Relaxed structures from a DFT study of an adlayer of NH3 on Sc/Si-terminated ScSi(010) (axes c < a < b)

They can include metastable forms and reference structures, such as a clean host or a free molecule. Learned potentials proposed many of the starting structures, and made any amorphous part.

A slab (H30N10Sc32Si32), relaxed in rev-vdW-DF2 with the first 32 atoms held:
104
Lattice="10.8048 0 0 -0.896 10.7675 0 0 0 25" pbc="T T F"
Sc 0.619 0.673 6
Sc 6.022 0.673 6
Sc 3.096 3.365 6
Sc 8.499 3.365 6
Sc 0.171 6.057 6
Sc 5.574 6.057 6
Sc 2.648 8.749 6
Sc 8.051 8.749 6
Si 3.321 0.673 6.562
Si 8.723 0.673 6.562
Si 0.395 3.365 6.562
Si 5.798 3.365 6.562
Si 2.873 6.057 6.562
Si 8.275 6.057 6.562
Si -0.053 8.749 6.562
Si 5.35 8.749 6.562
Si 4.559 2.019 8.182
Si 9.961 2.019 8.182
Si 1.634 4.711 8.182
Si 7.036 4.711 8.182
Si 4.111 7.403 8.182
Si 9.514 7.403 8.182
Si 1.186 10.095 8.182
Si 6.588 10.095 8.182
Sc 1.858 2.019 8.744
Sc 7.26 2.019 8.744
Sc 4.335 4.711 8.744
Sc 9.738 4.711 8.744
Sc 1.41 7.403 8.744
Sc 6.812 7.403 8.744
Sc 3.887 10.095 8.744
Sc 9.289 10.095 8.744
Sc 4.566 2.023 10.946
Sc 9.963 2.022 10.937
Sc 1.635 4.707 10.938
Sc 7.029 4.709 10.949
Sc 4.112 7.393 10.921
Sc 9.518 7.404 10.931
Sc 1.18 10.094 10.928
Sc 6.59 10.101 10.921
Si 1.867 2.021 11.502
Si 7.26 2.034 11.513
Si 4.337 4.697 11.52
Si 9.73 4.711 11.505
Si 1.411 7.401 11.494
Si 6.815 7.41 11.483
Si 3.884 10.085 11.474
Si 9.288 10.095 11.497
Si 0.623 0.673 13.124
Si 6.019 0.65 13.073
Si 0.171 6.057 13.131
Si 5.576 6.077 13.088
Si 8.053 8.749 13.143
Si 2.65 8.75 13.12
Si 3.109 3.367 13.162
Si 8.487 3.363 13.159
Sc 3.321 0.663 13.627
Sc 8.717 0.664 13.626
Sc 0.393 3.363 13.642
Sc 2.873 6.072 13.631
Sc 8.277 6.071 13.635
Sc -0.053 8.748 13.635
Sc 5.351 8.753 13.629
Sc 5.796 3.355 13.866
H 5.947 0.995 15.677
H 5.596 5.652 15.695
H 10.149 0.583 15.798
N 9.134 0.728 15.941
N 5.563 4.653 15.95
N 3.079 0.878 15.975
N 6.019 1.984 15.955
N 0.648 3.422 16.006
H 8.505 4.697 16.017
N 8.519 5.729 15.961
H 1.499 6.289 15.989
N 2.534 6.268 15.984
N 0.204 8.819 15.992
N 5.177 8.827 15.971
H 2.064 0.785 16.131
H 1.669 3.542 16.117
H 1.221 8.927 16.14
H 3.317 1.846 16.245
H 7.009 2.152 16.173
H 4.587 4.439 16.202
H 9.468 6.019 16.245
H 4.248 9.228 16.172
H 9.042 1.632 16.421
H 2.835 7.176 16.373
H 5.197 7.898 16.415
H 0.212 4.224 16.487
H -0.073 7.983 16.533
H 5.874 9.396 16.47
H -0.238 9.623 16.465
H 0.404 2.594 16.57
H 7.919 10.756 16.592
H 3.535 0.254 16.657
H 2.809 5.56 16.681
H 7.878 6.088 16.68
H 8.073 8.424 16.684
H 5.499 2.129 16.831
H 6.121 4.503 16.801
N 7.863 8.916 17.564
H 7.23 8.314 18.105
H 8.737 8.958 18.102

A slab (H30N10Sc32Si32), relaxed in rev-vdW-DF2 with the first 32 atoms held:
104
Lattice="10.8048 0 0 -0.896 10.7675 0 0 0 25" pbc="T T F"
Sc 0.619 0.673 6
Sc 6.022 0.673 6
Sc 3.096 3.365 6
Sc 8.499 3.365 6
Sc 0.171 6.057 6
Sc 5.574 6.057 6
Sc 2.648 8.749 6
Sc 8.051 8.749 6
Si 3.321 0.673 6.562
Si 8.723 0.673 6.562
Si 0.395 3.365 6.562
Si 5.798 3.365 6.562
Si 2.873 6.057 6.562
Si 8.275 6.057 6.562
Si -0.053 8.749 6.562
Si 5.35 8.749 6.562
Si 4.559 2.019 8.182
Si 9.961 2.019 8.182
Si 1.634 4.711 8.182
Si 7.036 4.711 8.182
Si 4.111 7.403 8.182
Si 9.514 7.403 8.182
Si 1.186 10.095 8.182
Si 6.588 10.095 8.182
Sc 1.858 2.019 8.744
Sc 7.26 2.019 8.744
Sc 4.335 4.711 8.744
Sc 9.738 4.711 8.744
Sc 1.41 7.403 8.744
Sc 6.812 7.403 8.744
Sc 3.887 10.095 8.744
Sc 9.289 10.095 8.744
Sc 4.566 2.023 10.946
Sc 9.963 2.022 10.937
Sc 1.634 4.707 10.938
Sc 7.029 4.709 10.949
Sc 4.112 7.393 10.921
Sc 9.518 7.404 10.931
Sc 1.179 10.094 10.928
Sc 6.59 10.101 10.922
Si 1.867 2.021 11.502
Si 7.26 2.034 11.514
Si 4.336 4.697 11.52
Si 9.73 4.71 11.505
Si 1.41 7.401 11.494
Si 6.815 7.41 11.483
Si 3.884 10.085 11.474
Si 9.288 10.095 11.497
Si 0.622 0.673 13.124
Si 6.019 0.651 13.073
Si 0.171 6.057 13.13
Si 5.575 6.077 13.087
Si 8.052 8.749 13.143
Si 2.65 8.75 13.12
Si 3.109 3.367 13.162
Si 8.487 3.363 13.159
Sc 3.321 0.662 13.628
Sc 8.716 0.664 13.626
Sc 0.393 3.363 13.643
Sc 2.873 6.071 13.631
Sc 8.277 6.071 13.635
Sc -0.053 8.747 13.635
Sc 5.35 8.753 13.629
Sc 5.796 3.355 13.867
H 5.949 0.997 15.679
H 5.601 5.654 15.695
H 10.146 0.576 15.801
N 9.13 0.724 15.941
N 3.079 0.877 15.976
N 6.019 1.986 15.955
N 0.647 3.419 16.007
N 5.566 4.656 15.95
H 8.507 4.698 16.018
N 8.523 5.729 15.96
H 1.498 6.285 15.986
N 2.532 6.264 15.984
N 0.205 8.818 15.992
N 5.171 8.825 15.971
H 2.063 0.784 16.132
H 1.668 3.538 16.119
H 1.222 8.925 16.138
H 3.318 1.845 16.246
H 7.009 2.156 16.172
H 4.59 4.444 16.202
H 9.474 6.018 16.24
H 4.243 9.229 16.168
H 9.04 1.627 16.423
H 2.832 7.17 16.377
H 5.187 7.896 16.415
H 0.211 4.219 16.49
H -0.072 7.982 16.534
H 5.868 9.393 16.473
H -0.234 9.623 16.466
H 0.401 2.589 16.567
H 7.912 10.752 16.591
H 3.535 0.252 16.658
H 2.805 5.553 16.679
H 7.886 6.091 16.682
H 8.07 8.423 16.678
H 5.5 2.133 16.831
H 6.124 4.506 16.801
N 7.859 8.912 17.56
H 7.229 8.305 18.1
H 8.734 8.954 18.098

A slab (H30N10Sc32Si32), relaxed in rev-vdW-DF2 with the first 32 atoms held:
104
Lattice="10.8048 0 0 -0.896 10.7675 0 0 0 25" pbc="T T F"
Sc 0.619 0.673 6
Sc 6.022 0.673 6
Sc 3.096 3.365 6
Sc 8.499 3.365 6
Sc 0.171 6.057 6
Sc 5.574 6.057 6
Sc 2.648 8.749 6
Sc 8.051 8.749 6
Si 3.321 0.673 6.562
Si 8.723 0.673 6.562
Si 0.395 3.365 6.562
Si 5.798 3.365 6.562
Si 2.873 6.057 6.562
Si 8.275 6.057 6.562
Si -0.053 8.749 6.562
Si 5.35 8.749 6.562
Si 4.559 2.019 8.182
Si 9.961 2.019 8.182
Si 1.634 4.711 8.182
Si 7.036 4.711 8.182
Si 4.111 7.403 8.182
Si 9.514 7.403 8.182
Si 1.186 10.095 8.182
Si 6.588 10.095 8.182
Sc 1.858 2.019 8.744
Sc 7.26 2.019 8.744
Sc 4.335 4.711 8.744
Sc 9.738 4.711 8.744
Sc 1.41 7.403 8.744
Sc 6.812 7.403 8.744
Sc 3.887 10.095 8.744
Sc 9.289 10.095 8.744
Sc 4.562 2.016 10.927
Sc 9.961 2.018 10.94
Sc 1.626 4.708 10.923
Sc 7.042 4.721 10.947
Sc 4.115 7.404 10.918
Sc 9.508 7.393 10.95
Sc 1.185 10.097 10.928
Sc 6.592 10.098 10.937
Si 1.858 2.016 11.494
Si 7.264 2.031 11.503
Si 4.329 4.71 11.475
Si 9.726 4.711 11.523
Si 1.412 7.402 11.482
Si 6.825 7.405 11.517
Si 3.886 10.095 11.491
Si 9.29 10.086 11.508
Si 0.623 0.669 13.135
Si 6.022 0.678 13.12
Si 3.109 3.364 13.12
Si 0.189 6.058 13.093
Si 5.549 6.053 13.076
Si 2.646 8.745 13.121
Si 8.501 3.38 13.166
Si 8.049 8.738 13.162
Sc 3.327 0.673 13.634
Sc 8.722 0.672 13.644
Sc 0.416 3.355 13.629
Sc 5.793 3.371 13.633
Sc 2.876 6.062 13.636
Sc -0.042 8.747 13.637
Sc 5.332 8.746 13.618
Sc 8.255 6.059 13.881
H -0.248 5.84 15.673
H 5.925 6.316 15.67
H 5.166 10.174 15.832
H 1.937 3.117 15.858
N 5.402 9.171 15.924
N 3.262 0.324 15.985
N 8.785 0.947 15.999
H 5.801 1.997 15.968
N 5.833 3.03 15.972
N 0.907 3.126 15.961
N 9.576 5.729 15.967
N 2.926 6.083 15.993
N 6.909 6.24 15.963
N -0.277 8.798 15.982
H 8.89 1.97 16.103
H 9.421 4.722 16.122
H 2.514 10.073 16.056
H 9.559 8.496 16.168
H 0.648 2.194 16.319
H 6.364 9.137 16.288
H 2.337 0.516 16.401
H 9.615 0.52 16.442
H 3.494 5.301 16.355
H 1.995 5.984 16.422
H 3.323 6.944 16.395
H -0.21 9.755 16.363
H 5.03 3.349 16.535
H 6.686 3.284 16.492
H 7.157 7.098 16.474
H 7.983 0.683 16.59
H 3.946 0.767 16.617
H 6.976 5.476 16.65
H 0.342 8.211 16.562
H 0.682 3.795 16.709
H 4.777 8.78 16.652
H 9.438 6.196 16.874
N 3.598 8.321 18.338
H 2.583 8.212 18.463
H 3.844 9.194 18.822
H 4.031 7.564 18.883

A slab (H30N10Sc32Si32), relaxed in rev-vdW-DF2 with the first 32 atoms held:
104
Lattice="10.8048 0 0 -0.896 10.7675 0 0 0 25" pbc="T T F"
Sc 0.619 0.673 6
Sc 6.022 0.673 6
Sc 3.096 3.365 6
Sc 8.499 3.365 6
Sc 0.171 6.057 6
Sc 5.574 6.057 6
Sc 2.648 8.749 6
Sc 8.051 8.749 6
Si 3.321 0.673 6.562
Si 8.723 0.673 6.562
Si 0.395 3.365 6.562
Si 5.798 3.365 6.562
Si 2.873 6.057 6.562
Si 8.275 6.057 6.562
Si -0.053 8.749 6.562
Si 5.35 8.749 6.562
Si 4.559 2.019 8.182
Si 9.961 2.019 8.182
Si 1.634 4.711 8.182
Si 7.036 4.711 8.182
Si 4.111 7.403 8.182
Si 9.514 7.403 8.182
Si 1.186 10.095 8.182
Si 6.588 10.095 8.182
Sc 1.858 2.019 8.744
Sc 7.26 2.019 8.744
Sc 4.335 4.711 8.744
Sc 9.738 4.711 8.744
Sc 1.41 7.403 8.744
Sc 6.812 7.403 8.744
Sc 3.887 10.095 8.744
Sc 9.289 10.095 8.744
Sc 9.963 2.024 10.934
Sc 1.634 4.705 10.933
Sc 4.114 7.407 10.932
Sc 9.51 7.402 10.92
Sc 1.187 10.097 10.917
Sc 6.587 10.091 10.936
Sc 4.572 2.026 10.953
Sc 7.024 4.705 10.952
Si 1.868 2.021 11.497
Si 7.26 2.021 11.525
Si 4.337 4.71 11.522
Si 9.727 4.707 11.493
Si 1.403 7.403 11.472
Si 6.803 7.41 11.498
Si 3.898 10.091 11.497
Si 9.295 10.096 11.483
Si 6.026 0.636 13.111
Si 0.626 0.671 13.125
Si 0.17 6.058 13.112
Si 5.571 6.093 13.107
Si 2.629 8.748 13.074
Si 8.068 8.746 13.09
Si 3.108 3.372 13.152
Si 8.487 3.361 13.156
Sc 3.313 0.67 13.615
Sc 8.745 0.663 13.617
Sc 0.399 3.368 13.627
Sc 2.86 6.079 13.61
Sc 8.285 6.053 13.611
Sc -0.049 8.745 13.635
Sc 5.795 3.367 13.878
Sc 5.338 8.747 13.87
H 5.186 5.598 15.636
H 3.05 9.217 15.634
H 6.243 1.086 15.675
H 7.581 8.205 15.657
H 8.543 10.139 15.812
H 3.163 2.085 15.928
N 2.468 5.805 15.943
N 8.702 5.779 15.95
H 9.731 5.856 15.86
N 9.062 0.323 15.951
N 3.161 1.05 15.961
N 6.253 2.075 15.967
N 0.15 3.245 15.995
N 5.453 4.66 15.972
H 1.472 6.073 16.002
N 6.607 8.303 15.98
N 0.069 8.79 16.03
N 4.003 8.998 15.956
H 9.944 3.042 16.08
H 2.499 4.779 16.056
H 7.233 2.32 16.17
H 8.512 4.801 16.22
H 2.237 0.783 16.334
H 6.312 7.389 16.346
H 0.981 8.407 16.325
H 9.806 0.847 16.431
H 0.644 2.438 16.41
H 0.038 9.752 16.407
H 3.942 8.135 16.513
H 8.284 0.253 16.622
H 0.333 4.034 16.631
H 4.699 4.297 16.571
H 6.274 4.764 16.584
H -0.636 8.262 16.565
H 4.308 9.733 16.61
H 3.845 0.771 16.677
H 8.427 6.367 16.748
H 2.936 6.208 16.766
H 6.591 8.947 16.784
H 5.735 2.172 16.851

A slab (H30N10Sc32Si32), relaxed in rev-vdW-DF2 with the first 32 atoms held:
104
Lattice="10.8048 0 0 -0.896 10.7675 0 0 0 25" pbc="T T F"
Sc 0.619 0.673 6
Sc 6.022 0.673 6
Sc 3.096 3.365 6
Sc 8.499 3.365 6
Sc 0.171 6.057 6
Sc 5.574 6.057 6
Sc 2.648 8.749 6
Sc 8.051 8.749 6
Si 3.321 0.673 6.562
Si 8.723 0.673 6.562
Si 0.395 3.365 6.562
Si 5.798 3.365 6.562
Si 2.873 6.057 6.562
Si 8.275 6.057 6.562
Si -0.053 8.749 6.562
Si 5.35 8.749 6.562
Si 4.559 2.019 8.182
Si 9.961 2.019 8.182
Si 1.634 4.711 8.182
Si 7.036 4.711 8.182
Si 4.111 7.403 8.182
Si 9.514 7.403 8.182
Si 1.186 10.095 8.182
Si 6.588 10.095 8.182
Sc 1.858 2.019 8.744
Sc 7.26 2.019 8.744
Sc 4.335 4.711 8.744
Sc 9.738 4.711 8.744
Sc 1.41 7.403 8.744
Sc 6.812 7.403 8.744
Sc 3.887 10.095 8.744
Sc 9.289 10.095 8.744
Sc 4.566 2.02 10.919
Sc 9.962 2.02 10.934
Sc 1.634 4.716 10.933
Sc 4.108 7.394 10.936
Sc 1.186 10.091 10.915
Sc 6.59 10.097 10.937
Sc 7.047 4.717 10.957
Sc 9.496 7.397 10.955
Si 1.87 2.021 11.469
Si 7.274 2.013 11.497
Si 4.345 4.712 11.5
Si 9.735 4.717 11.52
Si 1.396 7.398 11.496
Si 6.807 7.398 11.529
Si 3.883 10.092 11.477
Si 9.279 10.101 11.487
Si 0.647 0.67 13.062
Si 6.006 0.672 13.08
Si 8.502 3.335 13.107
Si 3.095 3.359 13.115
Si 2.643 8.744 13.114
Si 8.046 8.793 13.107
Si 0.153 6.054 13.157
Si 5.58 6.059 13.17
Sc 3.321 0.667 13.631
Sc 0.407 3.349 13.614
Sc 5.792 3.356 13.62
Sc 2.862 6.048 13.636
Sc -0.049 8.758 13.609
Sc 5.337 8.766 13.627
Sc 8.752 0.689 13.847
Sc 8.265 6.064 13.882
H 6.506 0.673 15.632
H 0.348 0.891 15.673
H 8.357 3.762 15.688
H 8.072 8.415 15.681
H 4.308 3.25 15.849
H 3.801 8.684 15.778
N 7.49 0.694 15.938
N 0.282 8.368 15.945
N 3.264 0.639 16.023
N 10.2 0.631 15.963
N 5.329 3.388 15.954
N 0.508 3.598 15.965
N 8.288 4.751 15.975
N 3.054 5.926 16.014
H 0.097 7.353 16.012
N 8.056 7.43 15.984
H 1.31 8.463 15.977
N 4.82 8.729 15.965
H 0.501 4.627 16.069
H 9.326 10.379 16.095
H 4.062 6.052 16.211
H 7.094 7.226 16.291
H 2.862 1.515 16.4
H 1.401 3.269 16.369
H 5.44 4.313 16.401
H 2.824 4.996 16.396
H 1.782 10.651 16.406
H 4.181 0.536 16.485
H 7.651 1.567 16.456
H 5.062 7.885 16.507
H 5.65 2.698 16.647
H -0.234 3.236 16.578
H 7.47 4.856 16.59
H 9.104 4.978 16.558
H 2.56 6.598 16.621
H 4.956 9.518 16.611
H 6.765 10.692 16.597
H 8.649 7.324 16.819
H -0.087 8.807 16.799
H 10 1.042 16.886
